Relaxed surfaces of MgSb2S4 (Pnma)

Miller indices refer to the conventional cell with roughly a = 11.4 Å, b = 3.8 Å, c = 14.3 Å. A slab's termination, or an adsorbate's site, needn't be the most stable one. Unless it was free, the lattice is the bulk crystal's, which may come from another functional.

A (001) slab (4 Mg, 16 S and 8 Sb atoms), relaxed in r2SCAN+rVV10:
28
Lattice="3.8211 0 0 0 11.4947 0 0 0 28.2426" pbc="T T F"
S 0.955 3.437 7.135
S 2.866 6.627 7.534
Mg 2.866 2.253 8.221
Sb 0.955 5.404 8.588
S 0.955 0.543 9.092
Sb 2.866 9.792 9.708
S 2.866 3.207 10.519
S 0.955 8.265 10.564
Sb 0.955 1.676 11.338
S 2.866 10.924 11.881
Sb 2.866 6.189 12.176
Mg 0.955 9.374 12.886
S 0.955 4.843 13.111
S 2.866 7.938 13.842
S 2.866 2.191 14.401
S 0.955 10.591 15.132
Mg 0.955 3.626 15.357
Sb 2.866 0.442 16.067
S 2.866 5.176 16.362
Sb 0.955 7.424 16.905
S 0.955 2.518 17.678
S 2.866 8.954 17.724
Sb 2.866 4.045 18.535
S 0.955 6.29 19.151
Sb 0.955 11.151 19.654
Mg 2.866 8 20.022
S 2.866 0.88 20.709
S 0.955 9.184 21.108

A (001) slab (4 Mg, 16 S and 8 Sb atoms), relaxed in r2SCAN+rVV10:
28
Lattice="3.8211 0 0 0 11.4947 0 0 0 30.4425" pbc="T T F"
Sb 0.955 7.253 7.34
S 2.866 8.861 7.828
S 0.955 6.144 9.398
Sb 0.955 10.989 9.642
Mg 2.866 7.658 10.355
S 2.866 0.911 10.469
S 0.955 9.22 11.24
S 0.955 3.523 11.881
S 2.866 6.641 12.68
Mg 2.866 2.107 12.803
Sb 0.955 5.23 13.557
S 0.955 0.514 13.826
Sb 2.866 9.824 14.415
S 2.866 3.181 15.126
S 0.955 8.314 15.316
Sb 0.955 1.671 16.028
S 2.866 10.981 16.616
Sb 2.866 6.264 16.886
Mg 0.955 9.387 17.64
S 0.955 4.854 17.762
S 2.866 7.972 18.561
S 2.866 2.274 19.202
S 0.955 10.584 19.974
Mg 0.955 3.837 20.088
Sb 2.866 0.506 20.801
S 2.866 5.351 21.045
S 0.955 2.633 22.614
Sb 2.866 4.241 23.103

A (101) slab (8 Mg, 32 S and 16 Sb atoms), relaxed in r2SCAN+rVV10:
56
Lattice="3.8211 0 0 0 18.4677 0 0 0 36.8936" pbc="T T F"
S 0.955 7.071 7.055
Sb 2.866 6.982 8.651
S 2.866 9.342 9.254
S 0.955 12.07 10.276
Sb 2.866 13.623 10.739
Mg 0.955 9.468 10.822
S 0.955 16.352 11.359
S 0.955 7.026 11.651
Sb 2.866 17.924 12.064
S 2.866 9.853 12.801
S 2.866 13.541 13.161
Sb 2.866 7.425 13.321
S 0.955 1.367 13.469
Mg 0.955 15.132 13.665
Mg 2.866 2.986 14.245
S 2.866 16.952 14.3
S 0.955 4.637 14.564
Sb 0.955 10.821 14.798
S 0.955 8.44 15.413
Sb 0.955 0.239 15.73
S 0.955 14.286 16.077
S 2.866 1.863 16.464
S 2.866 11.16 16.592
Sb 0.955 4.52 16.991
Mg 2.866 8.68 17.156
S 2.866 6.083 17.411
Sb 2.866 14.438 17.717
S 2.866 16.852 17.976
S 0.955 8.771 18.918
Sb 0.955 11.185 19.176
S 0.955 1.072 19.482
Mg 0.955 16.942 19.738
Sb 2.866 2.634 19.903
S 0.955 14.462 20.302
S 0.955 5.292 20.43
S 2.866 11.337 20.817
Sb 2.866 6.915 21.163
S 2.866 17.182 21.481
Sb 2.866 14.801 22.096
S 2.866 2.517 22.33
Mg 0.955 4.169 22.649
S 0.955 8.671 22.594
Mg 2.866 10.49 23.228
S 2.866 5.788 23.425
Sb 0.955 18.197 23.572
S 0.955 12.081 23.733
S 0.955 15.77 24.092
Sb 0.955 7.698 24.83
S 2.866 0.128 25.242
S 2.866 9.27 25.534
Mg 2.866 16.154 26.071
Sb 0.955 11.999 26.154
S 2.866 13.552 26.618
S 0.955 16.28 27.64
Sb 0.955 0.172 28.242
S 2.866 0.084 29.838

A (102) slab (8 Mg, 32 S and 16 Sb atoms), relaxed in r2SCAN+rVV10 with the first 26 atoms held:
56
Lattice="3.8211 0 0 0 27.1559 0 0 0 26.1934" pbc="T T F"
S 2.866 16.257 10.926
S 2.866 12.67 11.003
Mg 0.955 14.4 10.957
Sb 0.955 2.531 11.19
S 0.955 6.065 11.328
Sb 0.955 22.759 11.411
S 2.866 24.404 11.378
Sb 0.955 18.393 11.631
S 0.955 0.172 11.682
S 2.866 9.007 11.659
S 2.866 20.166 11.657
S 2.866 3.214 12.687
Sb 2.866 6.856 12.915
Sb 0.955 10.568 13.278
S 0.955 14.211 13.506
S 0.955 8.417 14.534
S 2.866 17.253 14.512
S 0.955 24.414 14.537
Sb 2.866 26.188 14.562
S 0.955 20.177 14.815
Sb 2.866 21.822 14.782
S 2.866 11.36 14.866
Sb 2.866 14.894 15.003
Mg 2.866 3.024 15.236
S 0.955 4.755 15.191
S 0.955 1.168 15.267
S 0.955 4.55 7.19
Sb 0.955 0.901 7.355
S 2.866 7.536 8.376
S 0.955 14.718 8.356
S 0.955 25.9 8.355
Sb 2.866 16.436 8.481
S 0.955 10.438 8.619
Sb 2.866 5.158 8.712
Sb 2.866 12.057 8.663
S 2.866 1.752 8.77
S 0.955 18.666 9.114
S 0.955 22.166 9.056
Mg 2.866 20.526 9.236
Mg 0.955 8.165 9.922
Mg 2.866 26.56 9.984
Mg 0.955 18.02 16.21
Mg 2.866 9.26 16.271
Mg 0.955 24.055 16.958
S 2.866 22.414 17.138
S 2.866 25.915 17.079
S 0.955 15.673 17.424
Sb 0.955 5.368 17.53
Sb 0.955 12.266 17.481
S 2.866 6.986 17.575
Sb 0.955 0.989 17.713
S 2.866 2.706 17.838
S 0.955 9.888 17.818
S 2.866 18.681 17.838
Sb 2.866 16.524 18.839
S 2.866 12.875 19.003

A (103) slab (12 Mg, 48 S and 24 Sb atoms), relaxed in r2SCAN+rVV10:
84
Lattice="3.8211 0 0 0 37.391 0 0 0 32.3431" pbc="T T F"
Sb 0.955 36.552 7.231
S 2.866 0.455 8.302
S 0.955 34.741 8.716
S 0.955 31.328 10.059
Mg 2.866 35.793 10.166
S 0.955 23.88 10.342
Sb 2.866 25.61 10.274
S 0.955 27.92 10.642
Mg 2.866 29.733 10.559
Sb 0.955 1.728 10.805
S 0.955 13.565 11.081
Sb 2.866 21.164 11.07
S 0.955 19.569 11.378
S 0.955 36.864 11.592
S 2.866 16.693 11.735
Sb 0.955 10.097 11.868
S 2.866 33.943 11.934
S 2.866 2.695 12.122
Sb 0.955 32.33 12.258
Sb 2.866 14.41 12.482
S 2.866 25.753 12.705
Mg 0.955 23.845 12.938
S 2.866 29.747 13.034
Mg 0.955 17.573 13.14
S 0.955 8.1 13.153
S 2.866 11.128 13.161
S 2.866 22.208 13.246
Sb 0.955 27.988 13.182
S 0.955 4.52 14.411
Mg 2.866 2.878 14.739
Mg 2.866 8.98 14.668
S 2.866 18.707 14.667
Sb 2.866 36.168 14.786
S 0.955 15.728 14.944
S 0.955 34.427 15.032
S 0.955 1.011 15.082
Sb 0.955 12.32 15.492
S 0.955 24.201 15.472
Sb 2.866 31.933 15.734
S 0.955 30.312 15.99
Sb 0.955 20.543 16.052
S 2.866 27.372 16.11
S 0.955 10.019 16.233
Sb 2.866 16.848 16.291
S 2.866 7.079 16.353
Sb 0.955 5.458 16.609
S 2.866 13.19 16.871
Sb 2.866 25.071 16.851
S 2.866 2.964 17.311
S 2.866 36.38 17.261
S 2.866 21.663 17.399
Sb 0.955 1.223 17.558
Mg 0.955 34.513 17.604
S 0.955 18.684 17.676
Mg 0.955 28.411 17.675
S 2.866 32.871 17.932
S 0.955 15.183 19.097
Sb 2.866 9.403 19.161
Mg 2.866 19.818 19.203
S 0.955 26.263 19.182
S 2.866 29.291 19.19
S 0.955 7.644 19.309
Mg 2.866 13.546 19.405
S 0.955 11.638 19.638
Sb 0.955 22.981 19.861
Sb 2.866 5.061 20.085
S 0.955 34.696 20.221
S 0.955 3.448 20.409
Sb 2.866 27.294 20.476
S 0.955 20.698 20.608
S 2.866 0.528 20.751
S 2.866 17.822 20.966
Sb 0.955 16.227 21.273
S 2.866 23.826 21.262
Sb 2.866 35.663 21.539
S 2.866 9.471 21.701
Mg 0.955 7.658 21.784
S 2.866 13.511 22.001
Sb 0.955 11.781 22.069
Mg 0.955 1.598 22.177
S 2.866 6.063 22.284
S 2.866 2.65 23.627
S 0.955 36.936 24.041
Sb 2.866 0.839 25.112
